Relaxed structures from a DFT study of an O vacancy holding one H in amorphous InGaZnO4 of low density (5.53 g/cm³)

They can include metastable forms and reference structures, such as a clean host or a free molecule. Learned potentials proposed many of the starting structures, and made any amorphous part.

A periodic cell (Ga24HIn24O95Zn24, charge -1), relaxed in HSE06:
168
Lattice="13.2654 0 0 0 13.2654 0 0 0 13.2654" pbc="T T T"
In 7.651 1.756 0.109
O 11.396 3.002 0.23
O 2.824 5.631 0.208
Ga 2.871 1.728 0.303
Zn 10.444 9.525 0.634
Zn 13.17 2.24 0.745
O 5.577 4.251 0.907
O 6.783 8.708 0.899
O 3.673 8.554 1.023
O 8.772 10.736 1.005
O 6.312 0.428 1.107
O 1.99 0.413 1.331
O 8.038 5.729 1.31
Zn 10.029 5.959 1.255
O 4.196 11.926 1.267
In 10.057 12.41 1.3
In 5.106 9.961 1.399
Ga 2.343 11.841 1.393
Zn 3.76 4.675 1.602
O 3.247 2.818 1.716
O 9.484 7.82 1.769
O 12.131 12.543 1.758
O 8.186 2.788 1.858
Zn 10.238 3.039 1.874
Ga 7.119 4.277 1.877
Ga 7.636 7.432 1.851
O 11.337 9.79 2.317
O 10.842 4.756 2.535
Ga 5.445 12.956 2.542
O 10.228 1.269 2.65
O 0.195 2.124 2.682
Zn 3.347 7.747 2.7
Zn 8.084 10.71 2.836
O 1.48 11.023 2.77
O 4.08 5.974 2.986
Zn 12.756 10.91 2.992
O 6.163 11.14 2.99
In 2.358 1.582 3.097
Ga 10.294 8.619 3.223
O 9.207 12.242 3.322
In 12.087 0.707 3.368
O 6.752 7.321 3.477
O 3.953 0.279 3.582
O 3.937 9.793 3.556
O 6.704 4.505 3.715
In 8.482 0.929 3.858
O 6.478 0.463 4.039
Ga 5.567 6.001 4.01
O 8.856 9.39 4.047
Ga 11.143 5.537 4.123
O 11.325 7.386 4.114
O 2.15 7.981 4.172
Ga 2.032 9.884 4.179
Zn 0.065 3.16 4.509
O 12.243 12.302 4.537
O 0.079 9.761 4.604
Ga 5.28 10.497 4.576
O 1.941 2.74 4.691
O 9.475 5.545 4.944
Zn 7.523 8.364 4.928
Zn 10.271 11.822 4.94
O 8.957 2.709 4.969
Ga 8.066 4.311 4.95
O 11.938 1.927 5.14
O 12.557 4.849 5.101
Ga 4.957 0.33 5.155
O 4.865 6.251 5.673
In 12.143 8.486 5.696
O 6.087 9.335 5.711
O 9.444 0.202 5.845
In 2.911 6.975 5.771
O 2.095 10.917 5.772
O 4.894 11.856 5.8
Ga 10.361 1.87 5.979
O 10.952 10.375 5.975
In 13.25 11.325 6.085
O 4.463 1.68 6.236
H 8.079 7.417 6.286
In 2.979 3.268 6.369
O 2.048 5.168 6.388
O 7.371 4.836 6.563
Ga 0.228 5.454 6.587
Ga 9.359 6.462 6.577
O 0.287 7.256 6.572
O 10.617 7.747 7.047
In 3.574 10.786 7.193
Zn 5.7 5.604 7.336
O 2.929 8.395 7.298
O 7.197 1.916 7.398
O 1.476 2.386 7.506
Zn 8.514 0.465 7.602
O 12.965 9.86 7.633
Ga 5.456 2.299 7.71
O 4.538 3.92 7.685
O 9.872 5.13 7.712
In 10.086 9.652 7.682
O 10.007 2.124 7.777
Zn 1.021 8.524 7.84
In 6.408 8.71 7.794
In 8.419 3.588 7.943
O 8.126 10.037 7.915
O 13.022 12.473 7.905
O 12.989 4.811 8.257
O 2.756 12.335 8.303
In 1.221 0.551 8.393
O 4.747 9.905 8.665
Ga 0.764 3.43 8.899
O 4.868 6.349 8.989
Ga 12.66 11.018 9.066
O 4.889 1.516 9.238
O 7.952 12.889 9.237
In 11.101 5.456 9.309
In 3.394 7.847 9.333
O 10.875 10.608 9.339
Zn 11.078 2.114 9.47
O 7.309 4.037 9.517
O 13.082 1.952 9.556
Zn 3.996 4.722 9.576
Zn 7.928 10.854 9.587
O 1.405 8.599 9.703
Zn 6.287 0.425 9.825
O 2.285 3.597 9.912
Ga 3.213 12.397 10.085
O 2.157 0.624 10.34
O 11.719 7.221 10.276
Zn 6.15 7.339 10.413
O 10.902 3.78 10.469
O 9.251 6.132 10.5
Zn 3.719 2.108 10.637
O 5.007 12.334 10.572
O 10.258 0.833 10.651
O 2.517 6.35 10.724
O 6.982 9.272 10.669
In 5.053 10.192 10.818
O 0.028 11.092 10.784
Ga 8.003 4.867 10.942
In 0.461 7.092 10.896
O 2.979 10.768 10.9
Ga 8.759 13.194 11.121
O 4.428 8.231 11.166
Zn 10.512 10.527 11.201
Zn 0.68 1.498 11.271
O 8.691 11.354 11.309
O 4.328 3.92 11.399
O 0.139 5.122 11.515
Ga 1.41 10.081 11.519
O 6.587 5.93 11.623
Ga 10.315 7.184 11.565
O 7.077 0.604 11.671
In 2.107 4.536 11.868
O 9.775 8.839 12.144
Zn 11.709 4.458 12.185
Zn 10.884 1.511 12.339
O 7.513 3.57 12.3
O 1.209 8.445 12.347
O 4.043 1.128 12.359
Ga 5.802 4.42 12.365
O 12.738 0.81 12.579
In 3.103 7.485 12.628
In 7.759 9.837 12.608
O 1.471 2.649 12.723
In 5.377 12.837 12.693
O 5.825 10.793 12.764
O 10.919 6.101 12.882
O 11.121 11.174 12.892
In 12.899 12.103 13.031
O 9.342 0.507 13.137
O 1.445 11.224 13.147

A periodic cell (Ga24HIn24O95Zn24, charge +1), relaxed in r2SCAN:
168
Lattice="13.2654 0 0 0 13.2654 0 0 0 13.2654" pbc="T T T"
In 7.623 1.823 0.006
O 11.387 3.045 0.119
O 2.952 5.654 0.099
Ga 2.833 1.755 0.309
Zn 10.444 9.524 0.646
Zn 13.122 2.268 0.725
O 5.564 4.145 0.778
O 6.771 8.733 0.936
O 8.771 10.753 1.03
O 6.339 0.483 1.12
O 3.659 8.647 1.099
O 7.984 5.817 1.216
Zn 9.993 5.967 1.203
O 1.965 0.412 1.314
O 4.212 11.978 1.284
In 10.057 12.434 1.285
Ga 2.354 11.844 1.372
In 5.141 10.023 1.462
Zn 3.81 4.681 1.589
O 3.201 2.864 1.717
O 8.231 2.913 1.664
O 12.154 12.546 1.744
Zn 10.247 3.046 1.773
Ga 7.092 4.345 1.75
O 9.498 7.832 1.771
Ga 7.64 7.479 1.921
O 11.329 9.818 2.329
O 10.814 4.758 2.485
O 10.191 1.26 2.568
Ga 5.457 13.028 2.562
O 0.157 2.157 2.651
Zn 3.454 7.781 2.768
O 1.499 11.032 2.755
Zn 8.102 10.675 2.867
O 4.148 5.979 2.981
Zn 12.766 10.926 2.973
O 6.203 11.206 3.025
In 2.322 1.577 3.086
Ga 10.295 8.635 3.239
In 12.065 0.711 3.341
O 9.237 12.204 3.346
O 3.95 0.312 3.616
O 6.71 4.487 3.596
O 6.788 7.32 3.565
O 3.993 9.822 3.597
In 8.498 0.857 3.864
O 6.472 0.525 4.066
Ga 11.148 5.544 4.074
Ga 5.603 5.986 4.078
O 11.34 7.39 4.106
O 8.825 9.345 4.071
O 2.197 8.005 4.18
Ga 2.058 9.911 4.172
Zn 0.033 3.186 4.458
O 12.216 12.303 4.532
O 0.11 9.786 4.582
Ga 5.35 10.532 4.598
O 1.896 2.742 4.675
Ga 8.178 4.264 4.68
O 8.956 2.657 4.944
O 9.46 5.563 4.866
Zn 10.277 11.775 4.952
O 11.93 1.936 5.113
O 12.573 4.88 5.063
Zn 7.698 8.169 5.116
Ga 4.958 0.382 5.184
In 12.214 8.47 5.659
O 6.164 9.296 5.678
O 4.926 6.208 5.787
In 2.95 6.98 5.775
O 2.098 10.97 5.753
O 4.963 11.89 5.838
O 9.44 0.179 5.876
Ga 10.375 1.842 5.975
O 10.939 10.315 5.966
In 13.244 11.345 6.078
O 4.478 1.77 6.264
O 7.205 4.709 6.291
H 7.441 5.666 6.321
In 2.928 3.262 6.35
O 2.082 5.173 6.415
Ga 0.251 5.482 6.545
Ga 9.285 6.711 6.462
O 0.441 7.287 6.502
O 10.781 7.651 7.101
In 3.57 10.852 7.173
O 3.02 8.489 7.265
O 7.173 1.972 7.49
O 1.408 2.417 7.496
Zn 8.505 0.477 7.612
O 9.7 5.235 7.556
Zn 5.687 5.527 7.628
O 12.955 9.853 7.639
In 6.344 8.896 7.687
In 10.18 9.558 7.715
O 9.966 2.157 7.754
Ga 5.419 2.344 7.785
O 4.448 3.989 7.827
Zn 1.082 8.582 7.786
In 8.41 3.628 7.865
O 12.983 12.476 7.903
O 8.168 9.787 8.044
O 12.93 4.877 8.204
O 2.741 12.376 8.293
In 1.166 0.575 8.4
O 4.837 10.008 8.646
O 5.545 7.2 8.665
Ga 0.607 3.437 8.87
O 7.073 4.542 9.109
In 10.987 5.621 9.108
Ga 12.645 11.028 9.068
O 7.908 12.836 9.191
O 4.85 1.5 9.263
In 3.473 7.921 9.276
O 10.843 10.643 9.341
O 12.973 1.937 9.534
Zn 11.006 2.187 9.456
Zn 3.622 4.611 9.481
Zn 7.989 10.856 9.582
O 1.437 8.606 9.655
Zn 6.25 0.368 9.797
O 2.068 3.428 9.987
Ga 3.156 12.395 10.088
O 2.667 6.164 10.159
O 11.672 7.279 10.223
O 10.857 3.93 10.306
O 2.083 0.595 10.371
O 9.126 6.259 10.387
O 10.179 0.899 10.604
Zn 3.64 2.039 10.647
Zn 6.219 7.492 10.612
O 4.945 12.36 10.604
Ga 7.846 4.988 10.736
In 0.466 7.083 10.722
O 6.96 9.299 10.663
O 2.956 10.712 10.803
O 0.003 11.056 10.793
In 5.044 10.243 10.852
O 4.388 8.242 11.175
Zn 10.525 10.528 11.211
Ga 8.743 13.198 11.157
Zn 0.632 1.572 11.251
O 4.221 3.892 11.291
O 8.688 11.357 11.312
O 0.172 5.2 11.487
Ga 10.257 7.2 11.515
Ga 1.405 10.051 11.498
O 7.035 0.598 11.635
O 6.455 5.935 11.585
O 7.41 3.536 11.929
In 2.092 4.526 11.862
Zn 11.668 4.497 12.044
O 9.745 8.856 12.145
Ga 5.712 4.363 12.233
Zn 10.869 1.51 12.297
O 1.263 8.36 12.255
O 4.024 1.162 12.378
O 12.711 0.82 12.556
In 7.769 9.865 12.642
O 1.423 2.678 12.741
In 3.152 7.573 12.725
In 5.36 12.87 12.729
O 10.845 6.08 12.804
O 5.828 10.811 12.778
O 11.12 11.176 12.896
In 12.92 12.109 13.009
O 9.313 0.51 13.08
O 1.476 11.193 13.115

A periodic cell (Ga24HIn24O95Zn24, charge +1), relaxed in HSE06:
168
Lattice="13.2654 0 0 0 13.2654 0 0 0 13.2654" pbc="T T T"
In 7.619 1.817 0
O 11.397 3.039 0.136
O 2.956 5.667 0.082
Ga 2.829 1.754 0.309
Zn 10.442 9.528 0.641
Zn 13.132 2.268 0.725
O 5.562 4.167 0.78
O 6.781 8.769 0.946
O 8.776 10.766 1.02
O 6.32 0.492 1.105
O 3.684 8.629 1.091
O 7.972 5.84 1.199
Zn 9.987 5.982 1.211
O 1.976 0.418 1.332
O 4.205 11.97 1.286
In 10.049 12.436 1.289
Ga 2.349 11.853 1.383
In 5.133 10.029 1.456
O 8.235 2.938 1.612
Zn 3.804 4.692 1.581
O 3.192 2.87 1.707
Ga 7.1 4.361 1.731
O 12.128 12.551 1.745
Zn 10.245 3.048 1.779
O 9.492 7.842 1.776
Ga 7.637 7.495 1.911
O 11.341 9.803 2.324
O 10.789 4.771 2.501
O 10.183 1.268 2.598
Ga 5.464 13.032 2.554
O 0.156 2.132 2.658
Zn 3.454 7.77 2.762
O 1.503 11.017 2.754
Zn 8.106 10.682 2.861
O 4.152 5.971 2.989
Zn 12.77 10.913 2.981
O 6.2 11.215 3.016
In 2.335 1.594 3.082
Ga 10.299 8.636 3.237
In 12.056 0.706 3.346
O 9.247 12.207 3.348
O 3.97 0.342 3.602
O 6.743 4.5 3.582
O 6.786 7.319 3.551
O 3.997 9.829 3.586
In 8.512 0.841 3.896
O 6.489 0.53 4.056
Ga 11.158 5.555 4.08
Ga 5.614 5.98 4.067
O 11.337 7.4 4.119
O 8.831 9.349 4.061
O 2.226 8.003 4.197
Ga 2.068 9.903 4.174
Zn 0.034 3.17 4.454
O 12.24 12.303 4.534
O 0.118 9.781 4.598
Ga 5.345 10.544 4.586
O 1.903 2.726 4.679
Ga 8.197 4.267 4.675
O 8.956 2.655 4.949
O 9.486 5.547 4.901
O 12.585 4.874 5.048
Zn 10.299 11.785 4.959
O 11.926 1.924 5.118
Zn 7.686 8.182 5.098
Ga 4.973 0.403 5.167
In 12.207 8.481 5.673
O 6.158 9.317 5.676
O 4.939 6.205 5.773
In 2.971 6.968 5.778
O 2.118 10.949 5.76
O 4.96 11.911 5.815
O 9.445 0.186 5.883
Ga 10.374 1.85 5.98
O 10.94 10.322 5.98
In 0.003 11.34 6.074
O 4.492 1.785 6.252
In 2.928 3.258 6.346
O 7.219 4.712 6.279
H 7.435 5.668 6.293
O 2.086 5.168 6.389
Ga 0.256 5.476 6.532
Ga 9.291 6.71 6.483
O 0.412 7.276 6.497
O 10.764 7.685 7.096
In 3.589 10.889 7.169
O 3.033 8.438 7.285
O 7.174 1.992 7.492
O 1.436 2.398 7.499
Zn 8.498 0.499 7.622
O 9.703 5.248 7.597
Zn 5.693 5.533 7.621
O 12.994 9.857 7.619
In 6.318 8.906 7.674
In 10.142 9.57 7.701
O 9.961 2.177 7.753
Ga 5.42 2.353 7.781
O 4.445 3.991 7.82
Zn 1.089 8.555 7.776
In 8.408 3.645 7.852
O 13.007 12.461 7.894
O 8.144 9.773 8.056
O 12.933 4.849 8.18
O 2.75 12.39 8.287
In 1.166 0.566 8.397
O 4.849 10.052 8.621
O 5.541 7.217 8.657
Ga 0.606 3.416 8.851
O 7.073 4.539 9.096
In 11 5.585 9.138
Ga 12.65 11.007 9.05
O 7.9 12.839 9.191
O 4.859 1.511 9.259
In 3.447 7.873 9.284
O 10.854 10.612 9.325
O 12.981 1.912 9.509
Zn 11.013 2.174 9.456
Zn 3.619 4.576 9.49
O 1.425 8.543 9.647
Zn 7.957 10.862 9.581
Zn 6.244 0.368 9.811
O 2.041 3.425 9.995
Ga 3.154 12.392 10.081
O 2.695 6.133 10.179
O 11.658 7.249 10.238
O 10.944 3.912 10.327
O 2.082 0.587 10.358
O 9.131 6.203 10.422
O 10.157 0.918 10.617
Zn 6.193 7.5 10.608
O 4.935 12.354 10.607
Zn 3.64 2.019 10.652
Ga 7.81 4.978 10.735
O 6.935 9.313 10.682
In 0.437 7.106 10.764
In 5.023 10.242 10.844
O 2.942 10.717 10.799
O 13.263 11.037 10.777
Zn 0.636 1.57 11.241
O 4.36 8.253 11.161
Zn 10.522 10.51 11.201
Ga 8.742 13.193 11.159
O 4.203 3.863 11.307
O 8.693 11.355 11.303
Ga 10.24 7.187 11.524
Ga 1.399 10.081 11.524
O 7.037 0.584 11.646
O 0.194 5.249 11.555
O 6.418 5.925 11.562
O 7.377 3.527 11.922
In 2.094 4.532 11.858
Zn 11.689 4.513 12.082
O 9.728 8.848 12.138
Ga 5.69 4.359 12.237
Zn 10.869 1.506 12.311
O 1.271 8.387 12.26
O 4.004 1.132 12.383
O 12.715 0.814 12.548
In 7.761 9.887 12.641
O 1.428 2.678 12.736
In 3.144 7.58 12.722
In 5.353 12.865 12.729
O 10.853 6.098 12.822
O 5.812 10.816 12.771
O 11.124 11.17 12.886
In 12.898 12.117 13.025
O 9.31 0.509 13.093
O 1.454 11.221 13.125

A periodic cell (Ga24HIn24O95Zn24, charge +1), relaxed in r2SCAN:
168
Lattice="13.2654 0 0 0 13.2654 0 0 0 13.2654" pbc="T T T"
In 7.628 1.836 0.034
O 2.941 5.654 0.145
O 11.43 3.006 0.207
Ga 2.89 1.782 0.306
Zn 10.53 9.566 0.525
Zn 13.188 2.193 0.746
O 5.6 4.154 0.817
O 6.81 8.774 1.011
O 8.853 10.748 0.972
O 6.331 0.517 1.094
O 3.668 8.671 1.131
Zn 10.005 5.938 1.207
O 4.188 12.025 1.199
In 10.061 12.477 1.241
O 1.974 0.462 1.291
O 7.99 5.81 1.305
Ga 2.335 11.887 1.267
In 5.132 10.079 1.485
Zn 3.853 4.72 1.623
O 3.225 2.903 1.714
O 8.254 2.893 1.73
O 9.549 7.808 1.714
O 12.15 12.513 1.716
Zn 10.285 3.064 1.838
Ga 7.115 4.321 1.819
Ga 7.7 7.504 1.947
O 11.581 9.652 2.119
O 10.845 4.792 2.529
O 10.241 1.278 2.593
Ga 5.472 13.068 2.551
O 0.18 2.1 2.691
O 1.557 11.054 2.691
Zn 3.524 7.819 2.815
Zn 8.071 10.759 2.757
Zn 12.843 10.89 2.868
O 4.305 6.054 2.967
O 6.208 11.303 2.955
In 2.357 1.622 3.096
Ga 10.456 8.619 3.09
O 9.25 12.244 3.291
In 12.081 0.649 3.357
O 4.1 9.867 3.514
O 3.968 0.352 3.598
O 6.733 4.477 3.675
O 6.946 7.382 3.673
In 8.518 0.887 3.842
O 9.071 9.512 3.867
O 6.491 0.631 4.027
Ga 11.164 5.582 4.122
Ga 5.73 6.034 4.102
Ga 2.179 9.967 4.102
O 11.344 7.434 4.197
O 2.291 8.061 4.27
Zn 0.034 3.169 4.47
O 0.187 9.832 4.529
O 12.165 12.205 4.534
O 1.934 2.872 4.644
Ga 5.418 10.507 4.676
Ga 8.158 4.224 4.792
O 9.434 5.596 4.841
Zn 7.796 8.594 4.925
Zn 10.251 11.666 4.889
O 9.023 2.65 4.982
O 12.574 4.864 5.08
H 6.993 10.068 5.111
Ga 4.992 0.433 5.168
O 11.989 1.854 5.152
In 12.254 8.64 5.637
O 2.223 11.082 5.628
O 5.082 6.182 5.81
In 3.247 7.151 5.848
O 5.042 11.97 5.829
O 9.444 0.117 5.87
Ga 10.418 1.758 5.993
O 10.73 10.11 5.974
In 0.192 11.446 6.002
O 4.877 9.244 6.083
O 4.497 1.87 6.195
In 2.955 3.418 6.322
O 2.065 5.377 6.385
O 7.54 4.908 6.46
Ga 0.221 5.505 6.573
Ga 8.98 6.182 6.555
O 8.476 7.919 6.709
O 12.883 7.189 6.945
In 3.638 10.742 7.105
O 7.183 1.984 7.446
O 2.658 8.309 7.427
O 1.552 2.369 7.476
O 13.036 9.9 7.452
Zn 8.456 0.435 7.564
O 9.982 5.147 7.642
Zn 5.927 5.488 7.593
In 9.606 9.646 7.573
Ga 5.42 2.37 7.738
In 6.153 8.85 7.676
O 10.026 2.086 7.777
O 4.503 4.059 7.816
O 12.97 12.486 7.825
In 8.505 3.546 7.942
O 7.687 10.214 7.927
Zn 0.799 8.371 7.958
O 13.014 4.739 8.226
O 2.752 12.251 8.256
In 1.235 0.505 8.365
O 5.54 7.114 8.682
O 4.63 9.831 8.823
Ga 0.733 3.34 8.852
Ga 12.53 10.969 8.901
O 4.854 1.52 9.217
O 7.186 4.482 9.167
O 10.731 10.443 9.152
O 7.914 12.923 9.22
In 11.187 5.406 9.283
Zn 11.114 2.039 9.447
In 3.385 7.973 9.357
O 13.075 1.851 9.5
Zn 3.682 4.684 9.486
Zn 7.733 10.948 9.655
Zn 6.244 0.427 9.818
O 1.314 8.653 9.784
O 2.167 3.414 9.992
Ga 3.189 12.32 10.047
O 2.61 6.174 10.207
O 11.727 7.208 10.225
O 2.146 0.545 10.329
O 10.939 3.73 10.439
O 9.246 6.148 10.388
O 10.274 0.787 10.618
Zn 3.667 2.062 10.616
Zn 6.164 7.451 10.602
O 4.98 12.315 10.578
O 6.942 9.266 10.688
O 13.139 11.008 10.653
Ga 7.916 4.963 10.793
In 0.474 7.047 10.862
O 2.921 10.713 10.893
In 4.992 10.186 10.951
Zn 10.489 10.523 11.07
Ga 8.758 13.207 11.15
Zn 0.716 1.515 11.245
O 4.285 3.955 11.292
O 4.361 8.18 11.253
O 8.661 11.354 11.283
Ga 1.302 10.013 11.389
O 0.191 5.138 11.54
Ga 10.302 7.172 11.507
O 7.052 0.614 11.638
O 6.55 5.951 11.626
In 2.147 4.514 11.874
O 7.452 3.544 11.995
O 9.777 8.842 12.076
Zn 11.731 4.44 12.167
O 4.07 1.212 12.349
Zn 10.895 1.549 12.283
Ga 5.758 4.397 12.274
O 1.208 8.383 12.344
O 12.739 0.837 12.535
In 7.788 9.839 12.642
O 1.463 2.664 12.726
In 5.366 12.878 12.708
O 10.871 6.053 12.813
In 3.094 7.591 12.806
O 5.866 10.814 12.798
O 11.068 11.233 12.762
In 12.871 12.111 12.928
O 9.323 0.557 13.071
O 1.405 11.208 13.051

A periodic cell (Ga24HIn24O95Zn24, charge +1), relaxed in HSE06:
168
Lattice="13.2654 0 0 0 13.2654 0 0 0 13.2654" pbc="T T T"
In 7.628 1.836 0.023
O 2.932 5.672 0.143
O 11.434 3.002 0.209
Ga 2.88 1.782 0.302
Zn 10.53 9.569 0.52
Zn 13.185 2.199 0.747
O 5.594 4.186 0.817
O 6.822 8.814 1.022
O 8.857 10.761 0.965
O 6.309 0.542 1.073
O 3.701 8.663 1.124
Zn 9.994 5.956 1.2
O 4.184 12.021 1.197
In 10.055 12.475 1.247
O 1.983 0.459 1.297
O 7.976 5.84 1.29
Ga 2.335 11.883 1.272
In 5.133 10.094 1.487
Zn 3.843 4.73 1.621
O 3.208 2.907 1.706
O 8.26 2.931 1.669
O 9.546 7.822 1.714
O 12.126 12.512 1.729
Zn 10.281 3.064 1.833
Ga 7.118 4.343 1.8
Ga 7.7 7.526 1.941
O 11.594 9.643 2.114
O 10.839 4.802 2.513
Ga 5.486 13.085 2.538
O 10.231 1.287 2.623
O 0.172 2.07 2.693
O 1.573 11.041 2.699
Zn 3.536 7.817 2.806
Zn 8.081 10.759 2.757
Zn 12.859 10.873 2.877
O 6.214 11.327 2.945
O 4.296 6.046 2.992
In 2.358 1.621 3.08
Ga 10.465 8.62 3.083
O 9.268 12.241 3.297
In 12.066 0.64 3.368
O 4.119 9.877 3.517
O 3.997 0.394 3.58
O 6.757 4.494 3.662
O 6.953 7.385 3.666
In 8.541 0.861 3.884
O 9.085 9.511 3.86
O 6.516 0.662 4.002
Ga 11.177 5.583 4.099
Ga 5.741 6.039 4.097
Ga 2.205 9.963 4.116
O 11.349 7.433 4.186
O 2.318 8.058 4.269
Zn 0.032 3.142 4.467
O 0.206 9.819 4.542
O 12.191 12.2 4.539
O 1.925 2.8 4.66
Ga 5.431 10.538 4.67
Ga 8.165 4.224 4.79
O 9.465 5.564 4.849
Zn 7.827 8.578 4.927
Zn 10.277 11.657 4.896
O 9.01 2.643 5
Ga 5.021 0.49 5.139
O 12.571 4.844 5.057
H 7.001 10.067 5.083
O 11.976 1.84 5.158
In 12.256 8.633 5.628
O 2.232 11.073 5.645
O 5.082 6.209 5.797
In 3.191 7.042 5.815
O 5.071 12.034 5.801
O 9.446 0.118 5.879
Ga 10.411 1.764 6.003
O 10.742 10.094 5.984
In 0.207 11.425 6.002
O 4.883 9.357 6.119
O 4.519 1.899 6.193
In 2.938 3.367 6.326
O 2.032 5.298 6.33
O 7.552 4.923 6.452
Ga 9.017 6.167 6.549
Ga 0.198 5.477 6.559
O 8.57 7.908 6.677
O 12.898 7.174 6.905
In 3.698 10.868 7.089
O 2.674 8.123 7.44
O 13.057 9.877 7.439
O 7.175 1.998 7.453
O 1.551 2.344 7.494
Zn 8.447 0.452 7.576
Zn 5.917 5.51 7.58
In 9.611 9.618 7.569
O 9.98 5.133 7.664
In 6.093 8.891 7.709
O 10.009 2.094 7.78
Ga 5.42 2.397 7.752
O 4.489 4.072 7.815
O 12.998 12.45 7.823
In 8.494 3.555 7.927
Zn 0.83 8.349 7.93
O 7.696 10.155 7.945
O 13.006 4.72 8.215
O 2.777 12.299 8.262
In 1.217 0.495 8.378
O 5.561 7.138 8.686
O 4.572 9.852 8.836
Ga 0.722 3.327 8.851
Ga 12.534 10.931 8.886
O 10.738 10.408 9.135
O 4.861 1.541 9.225
O 7.186 4.476 9.156
O 7.896 12.912 9.218
In 11.184 5.392 9.294
In 3.371 7.963 9.368
O 13.067 1.837 9.493
Zn 11.103 2.042 9.454
Zn 3.662 4.68 9.497
Zn 7.731 10.944 9.654
Zn 6.235 0.43 9.832
O 1.312 8.64 9.774
O 2.143 3.421 9.999
Ga 3.183 12.331 10.058
O 2.609 6.174 10.236
O 11.726 7.183 10.226
O 2.128 0.543 10.328
O 9.243 6.119 10.407
O 10.991 3.731 10.45
O 10.243 0.809 10.627
Zn 3.654 2.064 10.618
Zn 6.15 7.469 10.614
O 13.124 10.977 10.637
O 4.969 12.316 10.586
O 6.912 9.294 10.71
Ga 7.889 4.96 10.786
In 0.47 7.058 10.869
O 2.903 10.738 10.914
In 4.964 10.194 10.965
Zn 10.501 10.507 11.066
Zn 0.703 1.513 11.248
Ga 8.752 13.199 11.152
O 4.261 3.95 11.308
O 4.338 8.194 11.255
O 8.677 11.351 11.275
Ga 1.29 10.019 11.385
Ga 10.294 7.166 11.503
O 7.055 0.604 11.646
O 0.205 5.174 11.583
O 6.524 5.944 11.607
In 2.139 4.524 11.882
O 7.42 3.538 11.983
O 9.768 8.837 12.067
Zn 11.741 4.456 12.188
O 4.048 1.194 12.347
Zn 10.892 1.536 12.296
Ga 5.74 4.398 12.274
O 1.212 8.392 12.335
O 12.736 0.822 12.54
In 7.782 9.868 12.642
O 1.459 2.667 12.723
In 5.356 12.884 12.709
O 10.871 6.069 12.815
In 3.082 7.601 12.81
O 5.856 10.829 12.797
O 11.079 11.229 12.761
In 12.861 12.113 12.967
O 9.318 0.552 13.088
O 1.383 11.211 13.067
